Relaxed structures: Fm-3m NbN(100) on P4/nmm LaOCl(001)

9 cells of NbN(100) on 5 of LaOCl(001), with [01-1] along [120]; the film is strained by −1.9% and −1.9% in the plane and +0.9% along its normal. The learned potential PET-MAD placed the film on the substrate, for up to three pairs of terminations. DFT then relaxed up to 6 Å on each side of the interface, with the rest of the substrate held and the rest of the film rigid, and the same atoms of each slab alone.

The interface (30 Cl, 30 La, 54 N, 54 Nb and 30 O atoms), relaxed in r2SCAN+rVV10:
198
Lattice="4.0991 8.1982 0 -8.1982 4.0991 0 0 0 48" pbc="T T F"
Cl -6.151 4.102 7.412
Cl -2.051 4.102 7.412
Cl 2.048 4.102 7.412
Cl -2.051 8.201 7.412
Cl 2.048 8.201 7.412
La -4.096 2.049 8.825
La 0.003 2.049 8.825
La -4.096 6.148 8.825
La 0.003 6.148 8.825
La -4.096 10.247 8.825
O -2.045 2.05 10.037
O -8.193 4.1 10.04
O -4.094 4.1 10.04
O 0.005 4.1 10.04
O -6.144 6.149 10.037
O -2.045 6.149 10.037
O 2.054 6.149 10.037
O -4.094 8.199 10.04
O 0.005 8.199 10.04
O -2.045 10.248 10.037
La -6.146 4.101 11.247
La -2.047 4.101 11.247
La -6.146 8.2 11.247
La -2.047 8.2 11.247
La 2.052 8.2 11.247
Cl -4.099 2.05 12.6
Cl 0 2.05 12.6
Cl -4.099 6.149 12.6
Cl 0 6.149 12.6
Cl -4.099 10.248 12.6
Cl -6.149 4.099 14.402
Cl -2.05 4.099 14.402
Cl 2.05 4.099 14.402
Cl -2.05 8.198 14.402
Cl 2.05 8.198 14.402
La -4.099 2.05 15.733
La 0 2.05 15.733
La -4.099 6.149 15.733
La 0 6.149 15.733
La -4.099 10.248 15.733
O 0 0 16.946
O -2.05 2.05 16.946
O -4.099 4.099 16.946
O 0 4.099 16.946
O -6.149 6.149 16.946
O -2.05 6.149 16.946
O 2.05 6.149 16.946
O -4.099 8.198 16.946
O 0 8.198 16.946
O -2.05 10.248 16.946
La -6.149 4.099 18.158
La -2.05 4.099 18.158
La 2.05 4.099 18.158
La -2.05 8.198 18.158
La 2.05 8.198 18.158
Cl -4.099 2.05 19.489
Cl 0 2.05 19.489
Cl -4.099 6.149 19.489
Cl 0 6.149 19.489
Cl -4.099 10.248 19.489
Cl -6.149 4.099 21.291
Cl -2.05 4.099 21.291
Cl 2.05 4.099 21.291
Cl -2.05 8.198 21.291
Cl 2.05 8.198 21.291
La -4.096 2.05 22.646
La 0.007 2.051 22.624
La 0.002 6.145 22.626
La -4.099 6.154 22.621
La -4.102 10.246 22.623
O -2.03 2.05 23.838
O -8.195 4.098 23.825
O -4.096 4.118 23.842
O 0.004 4.087 23.849
O -2.051 6.15 23.825
O 2.042 6.147 23.843
O -4.098 8.206 23.847
O 0.002 8.186 23.839
O -2.061 10.249 23.842
O -6.136 6.151 23.852
La -6.157 4.097 25.051
La -2.049 4.109 25.051
La -6.144 8.2 25.061
La -2.046 8.189 25.053
La 2.061 8.2 25.054
Cl -4.078 2.063 26.296
Cl 0.103 1.924 26.448
Cl -0.102 6.059 26.414
Cl -4.208 10.332 26.432
Cl -3.99 6.271 26.47
N -1.505 7.462 29.129
N 2.578 8.81 29.104
N -0.143 3.377 29.21
N -2.866 4.691 29.166
N -5.624 6.078 29.186
N 1.254 6.075 29.22
N -4.24 8.798 29.21
N -2.852 11.546 29.177
N -0.145 10.18 29.286
Nb 0.516 1.314 29.492
Nb -2.185 2.659 29.534
Nb -4.933 4.042 29.542
Nb 1.917 4.023 29.538
Nb -0.815 5.433 29.5
Nb -3.561 6.734 29.495
Nb 3.307 6.771 29.496
Nb 0.558 8.124 29.534
Nb -2.191 9.472 29.541
Nb 2.592 8.808 31.441
Nb -0.131 3.346 31.484
Nb -2.867 4.703 31.472
Nb -5.598 6.082 31.47
Nb 1.223 6.065 31.49
Nb -1.504 7.448 31.453
Nb -4.244 8.824 31.484
Nb -0.14 10.188 31.524
Nb -2.862 11.537 31.478
N 0.552 1.288 31.681
N -2.18 2.66 31.689
N -4.92 4.038 31.697
N 1.915 4.025 31.684
N -0.83 5.392 31.678
N -3.547 6.766 31.689
N 3.273 6.769 31.677
N 0.546 8.126 31.69
N -2.19 9.49 31.696
N 2.584 8.814 33.635
N -5.608 6.085 33.73
N -1.476 7.454 33.674
N -0.133 3.38 33.785
N -2.869 4.669 33.767
N 1.234 6.043 33.801
N -4.26 8.841 33.785
N -0.151 10.203 33.832
N -2.846 11.511 33.78
Nb 0.515 1.277 34.063
Nb -2.142 2.606 34.082
Nb 1.935 3.98 34.094
Nb -4.938 4.098 34.088
Nb -0.873 5.45 34.079
Nb -3.518 6.762 34.06
Nb 3.271 6.845 34.076
Nb 0.572 8.121 34.076
Nb -2.197 9.417 34.084
N 0.543 1.287 36.182
N -2.189 2.653 36.182
Nb -0.139 3.338 36.181
N -4.922 4.02 36.182
N 1.91 4.02 36.182
Nb -2.872 4.704 36.181
N -0.823 5.386 36.182
Nb -5.605 6.071 36.181
Nb 1.227 6.071 36.181
N -3.556 6.752 36.182
N 3.276 6.752 36.182
Nb -1.506 7.437 36.181
N 0.543 8.119 36.182
Nb -4.238 8.803 36.181
Nb 2.593 8.803 36.181
N -2.19 9.485 36.182
Nb -0.139 10.17 36.181
Nb -2.872 11.536 36.181
N -0.134 3.341 38.354
N -2.866 4.707 38.354
N -5.599 6.074 38.354
N 1.233 6.074 38.354
N -1.5 7.44 38.354
N -4.233 8.807 38.354
N 2.599 8.807 38.354
N -0.134 10.173 38.354
N -2.866 11.539 38.354
Nb 0.549 1.293 38.563
Nb -2.184 2.659 38.563
Nb -4.917 4.026 38.563
Nb 1.915 4.026 38.563
Nb -0.818 5.392 38.563
Nb -3.55 6.758 38.563
Nb 3.281 6.758 38.563
Nb 0.549 8.125 38.563
Nb -2.184 9.491 38.563
Nb -0.135 3.338 40.494
Nb -2.868 4.704 40.494
Nb -5.6 6.07 40.494
Nb 1.231 6.07 40.494
Nb -1.501 7.437 40.494
Nb -4.234 8.803 40.494
Nb 2.598 8.803 40.494
Nb -0.135 10.169 40.494
Nb -2.868 11.536 40.494
N 0.549 1.288 40.789
N -2.184 2.655 40.789
N -4.917 4.021 40.789
N 1.915 4.021 40.789
N -0.818 5.387 40.789
N -3.55 6.754 40.789
N 3.282 6.754 40.789
N 0.549 8.12 40.789
N -2.184 9.486 40.789

The strained slab of Fm-3m NbN(100) alone (54 N and 54 Nb atoms), relaxed in r2SCAN+rVV10:
108
Lattice="4.0991 8.1982 0 -8.1982 4.0991 0 0 0 25.6" pbc="T T F"
N -0.129 3.24 6.911
N -2.861 4.602 6.91
N -5.593 5.971 6.895
N 1.238 5.968 6.911
N -1.495 7.337 6.895
N -4.229 8.705 6.911
N 2.605 8.704 6.896
N -0.129 10.072 6.911
N -2.861 11.434 6.911
Nb 0.554 1.188 7.265
Nb -2.176 2.55 7.264
Nb -4.912 3.925 7.264
Nb 1.923 3.917 7.264
Nb -0.813 5.292 7.264
Nb -3.545 6.653 7.265
Nb 3.286 6.658 7.264
Nb 0.554 8.02 7.265
Nb -2.176 9.382 7.264
Nb -0.13 3.243 9.219
Nb -2.859 4.597 9.219
Nb -5.593 5.971 9.207
Nb 1.24 5.964 9.219
Nb -1.494 7.337 9.207
Nb -4.229 8.708 9.219
Nb 2.605 8.703 9.207
Nb -0.13 10.074 9.219
Nb -2.86 11.429 9.219
N 0.556 1.188 9.421
N -2.177 2.551 9.42
N -4.912 3.923 9.42
N 1.922 3.917 9.42
N -0.813 5.289 9.42
N -3.543 6.653 9.421
N 3.286 6.656 9.42
N 0.556 8.019 9.421
N -2.177 9.383 9.42
N -0.134 3.257 11.505
N -2.854 4.583 11.504
N 1.245 5.949 11.505
N -5.594 5.97 11.457
N -1.495 7.336 11.457
N -4.233 8.723 11.505
N 2.604 8.703 11.458
N -0.134 10.089 11.504
N -2.854 11.415 11.504
Nb 0.554 1.186 11.81
Nb -2.165 2.521 11.821
Nb 1.934 3.887 11.821
Nb -4.922 3.956 11.821
Nb -0.823 5.322 11.821
Nb -3.545 6.652 11.81
Nb 3.277 6.689 11.821
Nb 0.553 8.019 11.81
Nb -2.165 9.353 11.821
N 0.561 1.171 13.917
N -2.172 2.538 13.917
Nb -0.122 3.222 13.916
N -4.905 3.904 13.917
N 1.927 3.904 13.917
Nb -2.854 4.589 13.916
N -0.806 5.271 13.917
Nb -5.587 5.955 13.916
Nb 1.245 5.955 13.916
N -3.538 6.637 13.917
N 3.294 6.637 13.917
Nb -1.488 7.322 13.916
N 0.561 8.003 13.917
Nb -4.221 8.688 13.916
Nb 2.611 8.688 13.916
N -2.172 9.37 13.917
Nb -0.122 10.054 13.916
Nb -2.854 11.421 13.916
N -0.116 3.226 16.089
N -2.849 4.592 16.089
N -5.581 5.958 16.089
N 1.25 5.958 16.089
N -1.482 7.325 16.089
N -4.215 8.691 16.089
N 2.617 8.691 16.089
N -0.116 10.058 16.089
N -2.849 11.424 16.089
Nb 0.566 1.177 16.298
Nb -2.166 2.544 16.298
Nb -4.899 3.91 16.298
Nb 1.933 3.91 16.298
Nb -0.8 5.276 16.298
Nb -3.533 6.643 16.298
Nb 3.299 6.643 16.298
Nb 0.566 8.009 16.298
Nb -2.166 9.376 16.298
Nb -0.117 3.222 18.229
Nb -2.85 4.589 18.229
Nb -5.583 5.955 18.229
Nb 1.249 5.955 18.229
Nb -1.484 7.321 18.229
Nb -4.216 8.688 18.229
Nb 2.615 8.688 18.229
Nb -0.117 10.054 18.229
Nb -2.85 11.42 18.229
N 0.566 1.173 18.524
N -2.166 2.539 18.524
N -4.899 3.905 18.524
N 1.933 3.905 18.524
N -0.8 5.272 18.524
N -3.533 6.638 18.524
N 3.299 6.638 18.524
N 0.567 8.005 18.524
N -2.166 9.371 18.524
